Relaxed structures from a DFT study of perovskite SrHfO3; (001) film at -2% biaxial strain

They can include metastable forms, forms that only their symmetry keeps from distorting, and reference structures, such as a clean host or a free molecule. Many lattices were held, and may come from another functional. Learned potentials proposed many of the starting structures, and made any amorphous part.

A crystal, started in the perovskite structure (SrHfO3), loosely relaxed in PBEsol while clamped as a (001) film:
{"group": "C2/m", "cell": {"a": 7.98, "b": 7.98, "c": 5.754, "beta": 133.74}, "sites": [["Hf", "4e", 0.25, 0.25, 0], ["O", "4g", 0, 0.3104, 0], ["O", "4h", 0, 0.2718, 0.5], ["O", "4i", 0.1724, 0, 0.9635], ["Sr", "4i", 0.2438, 0.5, 0.4974]]}

A crystal, started in the perovskite structure (SrHfO3), relaxed in PBEsol while clamped as a (001) film:
{"group": "P2_1/m", "cell": {"a": 5.734, "b": 7.98, "c": 5.756, "beta": 92.02}, "sites": [["Hf", "2a", 0, 0, 0], ["Hf", "2d", 0.5, 0, 0.5], ["O", "2e", 0.0804, 0.75, 0.0318], ["O", "2e", 0.4189, 0.75, 0.5027], ["O", "4f", 0.2201, 0.0503, 0.2797], ["O", "4f", 0.2798, 0.0341, 0.7801], ["Sr", "2e", 0.0082, 0.25, 0.5274], ["Sr", "2e", 0.4941, 0.25, 0.0289]]}

A crystal, started in the perovskite structure (SrHfO3), relaxed in r2SCAN+rVV10 while clamped as a (001) film:
{"group": "P2_1/m", "cell": {"a": 5.753, "b": 7.988, "c": 5.754, "beta": 92.08}, "sites": [["Hf", "2a", 0, 0, 0], ["Hf", "2d", 0.5, 0, 0.5], ["O", "2e", 0.0331, 0.75, 0.0768], ["O", "2e", 0.4926, 0.75, 0.4223], ["O", "4f", 0.2237, 0.5297, 0.724], ["O", "4f", 0.2756, 0.0508, 0.2243], ["Sr", "2e", 0.0222, 0.25, 0.4948], ["Sr", "2e", 0.4778, 0.75, 0.9937]]}

A crystal, started in the perovskite structure (SrHfO3), relaxed in LDA while clamped as a (001) film:
{"group": "P2_1/m", "cell": {"a": 5.685, "b": 7.912, "c": 5.709, "beta": 92.05}, "sites": [["Hf", "2a", 0, 0, 0], ["Hf", "2d", 0.5, 0, 0.5], ["O", "2e", 0.083, 0.75, 0.0329], ["O", "2e", 0.4164, 0.75, 0.5047], ["O", "4f", 0.2186, 0.0517, 0.2812], ["O", "4f", 0.2813, 0.0355, 0.7816], ["Sr", "2e", 0.0089, 0.25, 0.5297], ["Sr", "2e", 0.4938, 0.25, 0.0315]]}
